Relaxed crystal structures

CrCoAs (P-62m), relaxed in r2SCAN:
{"group": "P-62m", "cell": {"a": 6.285, "c": 3.498}, "sites": [["Cr", "3f", 0.402, 0, 0], ["Co", "3g", 0.751, 0, 0.5], ["As", "1a", 0, 0, 0], ["As", "2d", "1/3", "2/3", 0.5]]}

UCoAl (P-62m), relaxed in r2SCAN:
{"group": "P-62m", "cell": {"a": 6.622, "c": 3.977}, "sites": [["U", "3f", 0.4275, 0, 0], ["Co", "1a", 0, 0, 0], ["Co", "2d", "1/3", "2/3", 0.5], ["Al", "3g", 0.7676, 0, 0.5]]}
